Relaxed structures from a DFT study of the Σ57 (227)[1-10] symmetric tilt grain boundary in bcc W

They can include metastable forms and reference structures, such as a clean host or a free molecule. Learned potentials proposed many of the starting structures, and made any amorphous part.

One form of the boundary (W128), relaxed in r2SCAN:
128
Lattice="4.4816 0 0 2.2408 16.9178 0 0 0 27.5665" pbc="T T T"
W 2.241 2.03 0.234
W 4.482 6.775 0.413
W 2.241 11.539 0.48
W 4.482 16.309 0.75
W 4.482 4.11 1.096
W 2.241 8.866 1.195
W 4.482 13.637 1.298
W 4.482 1.458 1.707
W 2.241 6.192 1.889
W 4.482 10.949 1.936
W 2.241 15.741 2.173
W 2.241 3.515 2.581
W 4.482 8.261 2.676
W 2.241 13.017 2.743
W 2.241 0.876 3.204
W 4.482 5.61 3.397
W 2.241 10.368 3.439
W 4.482 15.15 3.59
W 4.482 2.898 4.064
W 2.241 7.644 4.149
W 4.482 12.376 4.153
W 4.482 0.29 4.668
W 2.241 5.02 4.813
W 4.482 9.779 4.838
W 2.241 14.513 4.904
W 2.241 2.339 5.814
W 4.482 7.128 5.918
W 2.241 11.874 5.963
W 4.482 4.449 6.225
W 2.241 9.22 6.228
W 4.482 13.856 6.217
W 4.482 16.592 6.157
W 2.241 14.562 7.51
W 2.241 5.106 7.598
W 4.482 9.853 7.58
W 4.482 0.373 7.67
W 2.241 7.707 8.314
W 4.482 12.424 8.286
W 4.482 2.977 8.397
W 4.482 15.229 8.792
W 4.482 5.691 8.997
W 2.241 10.439 8.957
W 2.241 0.96 9.133
W 4.482 8.338 9.745
W 2.241 13.084 9.669
W 2.241 3.598 9.823
W 2.241 15.831 10.2
W 2.241 6.278 10.533
W 4.482 11.025 10.485
W 4.482 1.541 10.684
W 4.482 13.716 11.105
W 2.241 8.95 11.234
W 4.482 4.197 11.32
W 4.482 16.387 11.63
W 2.241 11.619 11.935
W 4.482 6.858 12.01
W 2.241 2.106 12.156
W 2.241 14.3 12.539
W 4.482 9.534 12.705
W 2.241 4.774 12.783
W 4.482 0.039 13.081
W 4.482 12.225 13.41
W 2.241 7.465 13.497
W 4.482 2.697 13.641
W 4.482 14.888 14.017
W 2.241 10.143 14.196
W 4.482 5.378 14.264
W 2.241 0.609 14.533
W 2.241 12.808 14.879
W 4.482 8.052 14.978
W 2.241 3.281 15.082
W 2.241 15.46 15.49
W 2.241 5.969 15.72
W 4.482 10.725 15.672
W 4.482 1.177 15.957
W 4.482 13.402 16.364
W 4.482 3.901 16.526
W 2.241 8.657 16.459
W 4.482 16.042 16.987
W 4.482 6.55 17.222
W 2.241 11.308 17.18
W 2.241 1.768 17.373
W 2.241 14.02 17.847
W 2.241 4.542 17.937
W 4.482 9.273 17.932
W 2.241 16.627 18.451
W 2.241 7.139 18.621
W 4.482 11.898 18.597
W 4.482 2.405 18.687
W 4.482 14.579 19.597
W 4.482 5.044 19.746
W 2.241 9.79 19.702
W 2.241 0.326 19.94
W 2.241 3.062 20
W 4.482 7.698 20.011
W 2.241 12.469 20.009
W 4.482 2.355 21.294
W 2.241 7.064 21.363
W 4.482 11.811 21.381
W 2.241 16.545 21.453
W 2.241 4.494 22.069
W 4.482 9.211 22.097
W 2.241 13.941 22.181
W 2.241 1.689 22.575
W 4.482 6.479 22.741
W 2.241 11.227 22.78
W 4.482 15.958 22.916
W 4.482 3.834 23.452
W 2.241 8.58 23.528
W 4.482 13.32 23.606
W 4.482 1.087 23.983
W 2.241 5.892 24.268
W 4.482 10.64 24.316
W 2.241 15.377 24.467
W 2.241 3.202 24.888
W 4.482 7.968 25.017
W 2.241 12.721 25.103
W 2.241 0.531 25.414
W 4.482 5.298 25.718
W 2.241 10.06 25.793
W 4.482 14.812 25.94
W 4.482 2.618 26.323
W 2.241 7.384 26.488
W 4.482 12.144 26.566
W 2.241 16.879 26.864
W 2.241 4.693 27.193
W 4.482 9.453 27.28
W 2.241 14.221 27.425

One form of the boundary (W134), relaxed in r2SCAN:
134
Lattice="4.4816 0 0 2.2408 16.9178 0 0 0 28.8307" pbc="T T T"
W 4.482 12.982 0.021
W 4.482 0.775 0.355
W 2.241 5.505 0.552
W 4.482 10.29 0.648
W 2.241 15.067 0.9
W 2.241 2.852 1.207
W 4.482 7.603 1.335
W 2.241 12.392 1.458
W 2.241 0.209 1.842
W 4.482 4.928 2.022
W 2.241 9.69 2.091
W 4.482 14.509 2.341
W 4.482 2.259 2.708
W 2.241 6.992 2.817
W 4.482 11.758 2.893
W 2.241 16.548 3.4
W 2.241 4.344 3.554
W 4.482 9.105 3.608
W 2.241 13.907 3.757
W 2.241 1.639 4.136
W 4.482 6.358 4.243
W 2.241 11.097 4.276
W 4.482 15.966 4.871
W 4.482 3.758 4.953
W 2.241 8.517 4.98
W 4.482 13.243 5.043
W 2.241 3.098 6.324
W 4.482 7.873 6.323
W 2.241 12.539 6.335
W 2.241 15.271 6.397
W 2.241 5.775 6.625
W 4.482 10.54 6.574
W 4.482 1.01 6.763
W 4.482 13.193 7.645
W 4.482 3.675 7.742
W 2.241 8.436 7.705
W 4.482 15.884 7.892
W 4.482 6.295 8.401
W 2.241 11.045 8.383
W 2.241 1.563 8.508
W 2.241 13.829 8.964
W 4.482 9.033 9.097
W 2.241 4.262 9.161
W 2.241 16.465 9.366
W 4.482 11.688 9.794
W 2.241 6.915 9.868
W 4.482 2.178 9.995
W 4.482 14.418 10.382
W 2.241 9.611 10.589
W 4.482 4.843 10.664
W 2.241 0.128 10.87
W 2.241 12.308 11.234
W 4.482 7.518 11.34
W 2.241 2.768 11.48
W 2.241 14.992 11.818
W 4.482 10.209 12.041
W 2.241 5.422 12.141
W 4.482 0.701 12.363
W 4.482 12.9 12.677
W 2.241 8.108 12.812
W 4.482 3.342 12.958
W 4.482 15.565 13.281
W 2.241 10.815 13.499
W 4.482 6.02 13.603
W 2.241 1.275 13.846
W 2.241 13.495 14.159
W 4.482 8.726 14.29
W 2.241 3.935 14.436
W 2.241 16.143 14.77
W 4.482 11.413 14.967
W 2.241 6.628 15.063
W 4.482 1.851 15.316
W 4.482 14.065 15.622
W 2.241 9.314 15.751
W 4.482 4.526 15.873
W 4.482 16.709 16.257
W 2.241 11.99 16.437
W 4.482 7.228 16.507
W 2.241 2.409 16.756
W 2.241 14.659 17.123
W 4.482 9.926 17.232
W 2.241 5.16 17.309
W 4.482 0.37 17.815
W 2.241 7.813 18.023
W 4.482 12.573 17.969
W 4.482 3.011 18.172
W 4.482 15.278 18.551
W 4.482 5.821 18.692
W 2.241 10.559 18.658
W 2.241 0.951 19.287
W 4.482 8.401 19.396
W 2.241 13.16 19.368
W 2.241 3.675 19.458
W 2.241 9.045 20.738
W 4.482 13.82 20.739
W 4.482 1.647 20.813
W 4.482 4.379 20.751
W 2.241 6.378 20.989
W 4.482 11.142 21.04
W 2.241 15.908 21.178
W 2.241 3.724 22.06
W 4.482 8.481 22.12
W 2.241 13.243 22.157
W 2.241 1.033 22.307
W 4.482 5.873 22.799
W 2.241 10.623 22.816
W 4.482 15.355 22.923
W 4.482 3.089 23.379
W 2.241 7.885 23.513
W 4.482 12.656 23.576
W 4.482 0.453 23.782
W 2.241 5.229 24.21
W 4.482 10.003 24.283
W 2.241 14.739 24.41
W 2.241 2.5 24.797
W 4.482 7.306 25.004
W 2.241 12.075 25.079
W 4.482 16.79 25.285
W 4.482 4.609 25.649
W 2.241 9.4 25.755
W 4.482 14.15 25.895
W 4.482 1.926 26.233
W 2.241 6.709 26.457
W 4.482 11.496 26.556
W 2.241 16.217 26.778
W 2.241 4.017 27.092
W 4.482 8.81 27.227
W 2.241 13.576 27.374
W 2.241 1.353 27.696
W 4.482 6.103 27.915
W 2.241 10.898 28.018
W 4.482 15.643 28.261
W 4.482 3.422 28.574
W 2.241 8.191 28.705

One form of the boundary (W128), relaxed in r2SCAN:
128
Lattice="4.4816 0 0 2.2408 16.9178 0 0 0 27.6003" pbc="T T T"
W 4.482 13.641 0.06
W 4.482 1.482 0.197
W 2.241 6.205 0.446
W 4.482 10.968 0.714
W 2.241 15.717 0.884
W 2.241 3.551 1.051
W 4.482 8.286 1.32
W 2.241 13.041 1.55
W 2.241 0.877 1.674
W 4.482 5.624 1.921
W 2.241 10.387 2.175
W 4.482 15.135 2.346
W 4.482 2.961 2.5
W 2.241 7.695 2.788
W 4.482 12.465 3.011
W 4.482 0.279 3.137
W 2.241 5.048 3.372
W 4.482 9.821 3.607
W 2.241 14.529 3.83
W 2.241 2.334 3.962
W 4.482 7.069 4.272
W 2.241 11.901 4.568
W 4.482 16.6 4.67
W 4.482 4.439 4.823
W 2.241 9.208 5.026
W 4.482 13.891 5.241
W 4.482 1.657 5.357
W 2.241 6.516 5.881
W 4.482 11.373 6.013
W 2.241 15.978 6.064
W 2.241 3.831 6.15
W 4.482 8.739 6.3
W 4.482 3.045 7.447
W 4.482 15.26 7.417
W 4.482 5.81 7.538
W 2.241 10.385 7.514
W 2.241 1.008 7.706
W 2.241 13.061 7.872
W 4.482 8.183 8.647
W 2.241 3.622 8.794
W 2.241 15.768 8.823
W 4.482 10.964 8.93
W 2.241 6.258 9.174
W 4.482 1.466 9.493
W 4.482 13.616 9.527
W 2.241 8.921 9.915
W 4.482 4.212 10.144
W 4.482 16.352 10.243
W 2.241 11.601 10.374
W 4.482 6.82 10.773
W 2.241 2.089 10.94
W 2.241 14.248 11.034
W 4.482 9.543 11.355
W 2.241 4.792 11.606
W 4.482 0.014 11.736
W 4.482 12.19 11.879
W 2.241 7.446 12.199
W 4.482 2.691 12.408
W 4.482 14.847 12.514
W 2.241 10.125 12.784
W 4.482 5.362 13.057
W 2.241 0.596 13.205
W 2.241 12.77 13.363
W 4.482 8.039 13.664
W 2.241 3.277 13.86
W 2.241 15.435 13.997
W 4.482 10.713 14.246
W 2.241 5.95 14.515
W 4.482 1.201 14.684
W 4.482 13.367 14.851
W 2.241 8.632 15.12
W 4.482 3.877 15.35
W 4.482 16.041 15.474
W 2.241 11.294 15.721
W 4.482 6.53 15.976
W 2.241 1.783 16.146
W 2.241 13.957 16.3
W 4.482 9.223 16.588
W 2.241 4.452 16.811
W 2.241 16.639 16.937
W 4.482 11.87 17.172
W 2.241 7.097 17.407
W 4.482 2.389 17.63
W 4.482 14.584 17.762
W 2.241 9.849 18.072
W 4.482 5.017 18.368
W 2.241 0.317 18.47
W 2.241 12.479 18.623
W 4.482 7.709 18.827
W 2.241 3.026 19.042
W 2.241 15.261 19.157
W 4.482 10.402 19.681
W 2.241 5.545 19.813
W 4.482 0.94 19.864
W 4.482 13.086 19.951
W 2.241 8.178 20.1
W 2.241 1.658 21.217
W 2.241 13.872 21.247
W 4.482 6.533 21.314
W 2.241 11.108 21.339
W 4.482 15.909 21.506
W 4.482 3.857 21.672
W 2.241 8.734 22.447
W 4.482 1.15 22.623
W 4.482 13.296 22.594
W 2.241 5.954 22.73
W 4.482 10.659 22.974
W 2.241 3.302 23.327
W 2.241 15.451 23.293
W 4.482 7.997 23.715
W 2.241 12.705 23.944
W 2.241 0.566 24.043
W 4.482 5.317 24.174
W 2.241 10.098 24.573
W 4.482 14.829 24.741
W 4.482 2.669 24.834
W 2.241 7.374 25.155
W 4.482 12.126 25.406
W 2.241 16.904 25.536
W 2.241 4.728 25.679
W 4.482 9.472 25.999
W 2.241 14.227 26.208
W 2.241 2.071 26.314
W 4.482 6.793 26.584
W 2.241 11.556 26.857
W 4.482 16.322 27.005
W 4.482 4.147 27.163
W 2.241 8.879 27.465

One form of the boundary (W132), relaxed in r2SCAN:
132
Lattice="4.4816 0 0 2.2408 16.9178 0 0 0 28.3513" pbc="T T T"
W 3.361 16.739 0.172
W 3.361 4.559 0.305
W 5.602 9.297 0.52
W 3.361 14.056 0.795
W 3.361 1.895 1.009
W 1.12 6.666 1.103
W 3.361 11.393 1.358
W 5.602 16.109 1.618
W 1.12 3.959 1.811
W 3.361 8.736 1.98
W 5.602 13.436 2.203
W 1.12 1.283 2.469
W 3.361 6.099 2.548
W 5.602 10.783 2.809
W 3.361 15.525 3.147
W 3.361 3.321 3.356
W 1.12 8.204 3.53
W 3.361 12.846 3.718
W 3.361 0.648 3.897
W 1.12 5.605 3.922
W 3.361 10.167 4.225
W 5.602 14.714 4.442
W 3.361 7.71 5.016
W 5.602 12.128 5.087
W 3.361 5.146 5.23
W 1.12 1.342 5.307
W 1.12 3.876 6.029
W 5.602 16.33 6.315
W 3.361 11.522 6.435
W 1.12 6.759 6.522
W 3.361 14.231 6.552
W 3.361 2.043 6.72
W 5.602 9.415 6.883
W 3.361 4.558 7.644
W 3.361 16.853 7.633
W 5.602 12.103 7.823
W 3.361 7.311 7.933
W 1.12 2.535 8.319
W 5.602 14.738 8.384
W 3.361 9.952 8.552
W 1.12 5.243 8.922
W 3.361 0.489 9.123
W 3.361 12.691 9.225
W 1.12 7.929 9.383
W 3.361 3.121 9.78
W 3.361 15.317 9.883
W 5.602 10.587 10.044
W 3.361 5.862 10.344
W 1.12 1.066 10.579
W 5.602 13.266 10.72
W 3.361 8.517 10.873
W 1.12 3.754 11.206
W 5.602 15.909 11.386
W 3.361 11.181 11.514
W 1.12 6.451 11.779
W 3.361 1.663 12.054
W 3.361 13.842 12.194
W 5.602 9.104 12.355
W 3.361 4.349 12.638
W 3.361 16.491 12.862
W 5.602 11.773 13.011
W 3.361 7.035 13.222
W 1.12 2.257 13.504
W 5.602 14.43 13.69
W 3.361 9.687 13.826
W 1.12 4.951 14.087
W 3.361 0.178 14.348
W 3.361 12.358 14.481
W 1.12 7.621 14.695
W 3.361 2.862 14.97
W 3.361 15.023 15.185
W 5.602 10.252 15.279
W 3.361 5.525 15.534
W 1.12 0.809 15.793
W 5.602 12.959 15.986
W 3.361 8.182 16.155
W 1.12 3.481 16.378
W 5.602 15.634 16.644
W 3.361 10.819 16.724
W 1.12 6.135 16.984
W 3.361 1.393 17.323
W 3.361 13.597 17.532
W 5.602 8.714 17.706
W 3.361 4.072 17.894
W 5.602 11.313 18.098
W 3.361 16.27 18.073
W 3.361 6.751 18.401
W 1.12 2.204 18.618
W 3.361 9.208 19.191
W 1.12 4.79 19.263
W 3.361 11.772 19.405
W 5.602 15.575 19.483
W 5.602 13.042 20.205
W 1.12 0.588 20.49
W 3.361 5.396 20.611
W 3.361 2.686 20.727
W 5.602 10.159 20.697
W 3.361 14.875 20.896
W 1.12 7.503 21.059
W 3.361 0.065 21.808
W 3.361 12.36 21.819
W 1.12 4.814 21.998
W 3.361 9.607 22.109
W 5.602 14.383 22.495
W 1.12 2.179 22.56
W 3.361 6.966 22.728
W 5.602 11.675 23.097
W 3.361 16.429 23.299
W 3.361 4.227 23.401
W 5.602 8.989 23.559
W 3.361 13.797 23.955
W 3.361 1.601 24.059
W 1.12 6.33 24.22
W 3.361 11.056 24.519
W 5.602 15.852 24.754
W 1.12 3.652 24.895
W 3.361 8.401 25.049
W 5.602 13.164 25.382
W 1.12 1.009 25.561
W 3.361 5.736 25.69
W 5.602 10.467 25.954
W 3.361 15.255 26.23
W 3.361 3.076 26.37
W 1.12 7.814 26.531
W 3.361 12.569 26.814
W 3.361 0.427 27.037
W 1.12 5.145 27.187
W 3.361 9.883 27.398
W 5.602 14.661 27.68
W 1.12 2.488 27.866
W 3.361 7.23 28.001
W 5.602 11.967 28.263

The cleaved cell (W128), relaxed in r2SCAN:
128
Lattice="4.4816 0 0 2.2408 16.9178 0 0 0 40.5665" pbc="T T F"
W 2.241 14.407 7.03
W 4.482 9.952 7.201
W 2.241 5.207 7.351
W 4.482 0.209 7.564
W 4.482 12.511 7.725
W 2.241 7.72 7.926
W 4.482 2.889 8.104
W 4.482 15.139 8.267
W 2.241 10.463 8.453
W 4.482 5.687 8.608
W 2.241 0.906 8.817
W 2.241 13.099 9.149
W 4.482 8.393 9.255
W 2.241 3.622 9.395
W 2.241 15.799 9.739
W 4.482 11.077 9.998
W 2.241 6.339 10.131
W 4.482 1.562 10.314
W 4.482 13.727 10.624
W 2.241 8.995 10.781
W 4.482 4.229 10.928
W 4.482 16.383 11.2
W 2.241 11.639 11.465
W 4.482 6.897 11.576
W 2.241 2.119 11.765
W 2.241 14.293 12.094
W 4.482 9.568 12.245
W 2.241 4.795 12.367
W 4.482 0.031 12.662
W 4.482 12.233 12.957
W 2.241 7.501 13.062
W 4.482 2.711 13.231
W 4.482 14.887 13.565
W 2.241 10.166 13.742
W 4.482 5.407 13.84
W 2.241 0.613 14.105
W 2.241 12.818 14.421
W 4.482 8.082 14.53
W 2.241 3.301 14.656
W 2.241 15.468 15.049
W 4.482 10.743 15.222
W 2.241 5.993 15.286
W 4.482 1.186 15.529
W 4.482 13.413 15.917
W 2.241 8.675 16.018
W 4.482 3.918 16.096
W 4.482 16.049 16.548
W 2.241 11.326 16.737
W 4.482 6.569 16.785
W 2.241 1.775 16.938
W 2.241 14.029 17.398
W 2.241 4.559 17.501
W 4.482 9.296 17.489
W 2.241 16.633 18.021
W 4.482 2.418 18.249
W 2.241 7.16 18.18
W 4.482 11.915 18.157
W 4.482 14.584 19.181
W 4.482 5.06 19.312
W 2.241 9.812 19.261
W 2.241 0.334 19.504
W 2.241 3.073 19.556
W 4.482 7.717 19.569
W 2.241 12.494 19.573
W 4.482 2.349 20.85
W 2.241 7.083 20.923
W 4.482 11.822 20.946
W 2.241 16.54 21.02
W 2.241 4.504 21.619
W 4.482 9.229 21.66
W 2.241 13.944 21.755
W 2.241 1.683 22.126
W 4.482 6.49 22.289
W 2.241 11.236 22.343
W 4.482 15.946 22.484
W 4.482 3.831 23
W 2.241 8.59 23.091
W 4.482 13.312 23.191
W 4.482 1.075 23.542
W 2.241 5.899 23.813
W 4.482 10.644 23.89
W 2.241 15.366 24.044
W 2.241 3.199 24.424
W 4.482 7.982 24.571
W 2.241 12.719 24.689
W 2.241 0.52 24.969
W 4.482 5.306 25.253
W 2.241 10.069 25.368
W 4.482 14.799 25.526
W 4.482 2.609 25.863
W 2.241 7.397 26.049
W 4.482 12.142 26.171
W 2.241 16.854 26.433
W 2.241 4.704 26.71
W 4.482 9.473 26.852
W 2.241 14.205 27.019
W 2.241 2.02 27.313
W 4.482 6.796 27.511
W 2.241 11.54 27.638
W 4.482 16.271 27.883
W 4.482 4.103 28.171
W 2.241 8.873 28.332
W 4.482 13.612 28.478
W 4.482 1.432 28.776
W 2.241 6.199 28.989
W 4.482 10.945 29.12
W 2.241 15.698 29.359
W 2.241 3.533 29.622
W 4.482 8.294 29.798
W 2.241 13.036 29.955
W 2.241 0.874 30.235
W 4.482 5.64 30.434
W 2.241 10.383 30.587
W 4.482 15.112 30.822
W 4.482 2.929 31.151
W 2.241 7.692 31.319
W 4.482 12.409 31.424
W 4.482 0.218 31.735
W 2.241 4.986 31.951
W 4.482 9.767 32.124
W 2.241 14.454 32.296
W 2.241 2.194 32.45
W 4.482 7.016 32.646
W 2.241 11.826 32.857
W 4.482 16.443 32.997
W 4.482 4.496 33.207
W 2.241 9.258 33.374
W 4.482 13.721 33.536

The cleaved cell (W128, net moment 0.4 μB), relaxed in r2SCAN:
128
Lattice="4.4816 0 0 2.2408 16.9178 0 0 0 40.5665" pbc="T T F"
W 4.482 9.816 6.703
W 2.241 5.006 6.895
W 4.482 12.367 7.281
W 2.241 7.697 7.41
W 4.482 3.294 7.548
W 4.482 15.035 7.901
W 2.241 10.396 7.959
W 4.482 5.714 8.142
W 2.241 0.79 8.453
W 2.241 13.06 8.567
W 4.482 8.367 8.771
W 2.241 3.557 8.952
W 2.241 15.73 9.18
W 4.482 11.052 9.467
W 2.241 6.295 9.625
W 4.482 1.485 9.749
W 4.482 13.705 10.082
W 2.241 8.976 10.287
W 4.482 4.194 10.431
W 4.482 16.356 10.67
W 2.241 11.628 10.929
W 4.482 6.871 11.092
W 2.241 2.088 11.281
W 2.241 14.278 11.538
W 4.482 9.541 11.756
W 2.241 4.765 11.877
W 0 0.004 12.111
W 4.482 12.208 12.431
W 2.241 7.466 12.563
W 4.482 2.675 12.708
W 4.482 14.858 13.039
W 2.241 10.14 13.231
W 4.482 5.376 13.341
W 2.241 0.583 13.584
W 2.241 12.789 13.897
W 4.482 8.055 14.024
W 2.241 3.275 14.16
W 2.241 15.435 14.518
W 4.482 10.723 14.706
W 2.241 5.967 14.785
W 4.482 1.15 14.997
W 4.482 13.386 15.397
W 2.241 8.656 15.504
W 4.482 3.887 15.585
W 4.482 16.017 16.028
W 2.241 11.303 16.211
W 4.482 6.544 16.281
W 2.241 1.74 16.422
W 2.241 13.998 16.878
W 2.241 4.537 17.009
W 4.482 9.271 16.968
W 2.241 16.601 17.496
W 4.482 11.887 17.638
W 4.482 2.381 17.727
W 2.241 7.138 17.676
W 4.482 14.555 18.642
W 2.241 9.786 18.741
W 4.482 5.038 18.821
W 2.241 0.298 18.985
W 2.241 3.028 19.04
W 4.482 7.712 19.06
W 2.241 12.454 19.059
W 4.482 2.314 20.329
W 2.241 7.073 20.408
W 4.482 11.799 20.442
W 2.241 16.505 20.501
W 2.241 4.487 21.087
W 4.482 9.209 21.159
W 2.241 13.915 21.245
W 2.241 1.656 21.608
W 4.482 6.478 21.774
W 2.241 11.215 21.841
W 4.482 15.92 21.968
W 4.482 3.82 22.463
W 2.241 8.571 22.592
W 4.482 13.289 22.684
W 4.482 1.052 23.016
W 2.241 5.886 23.294
W 4.482 10.624 23.387
W 2.241 15.34 23.532
W 2.241 3.185 23.896
W 4.482 7.966 24.07
W 2.241 12.695 24.184
W 2.241 0.495 24.449
W 4.482 5.295 24.727
W 2.241 10.05 24.865
W 4.482 14.773 25.021
W 4.482 2.6 25.322
W 2.241 7.379 25.54
W 4.482 12.119 25.675
W 2.241 16.838 25.906
W 2.241 4.687 26.189
W 4.482 9.459 26.35
W 2.241 14.184 26.513
W 2.241 2 26.782
W 4.482 6.777 27.004
W 2.241 11.528 27.157
W 4.482 16.249 27.36
W 4.482 4.094 27.623
W 2.241 8.858 27.83
W 4.482 13.589 27.99
W 4.482 1.41 28.219
W 2.241 6.182 28.471
W 4.482 10.934 28.652
W 2.241 15.656 28.827
W 2.241 3.515 29.101
W 4.482 8.281 29.295
W 2.241 13.001 29.441
W 2.241 0.843 29.692
W 4.482 5.619 29.934
W 2.241 10.363 30.101
W 4.482 15.092 30.285
W 4.482 2.942 30.546
W 2.241 7.671 30.82
W 4.482 12.388 30.985
W 4.482 0.26 31.151
W 2.241 4.984 31.431
W 4.482 9.715 31.626
W 2.241 14.455 31.77
W 2.241 2.322 32.05
W 4.482 6.954 32.139
W 2.241 11.72 32.317
W 4.482 16.574 32.61
W 4.482 4.292 32.715
W 2.241 9.192 32.881
W 4.482 14.152 33.192
W 4.482 1.599 33.309
W 2.241 15.8 33.863
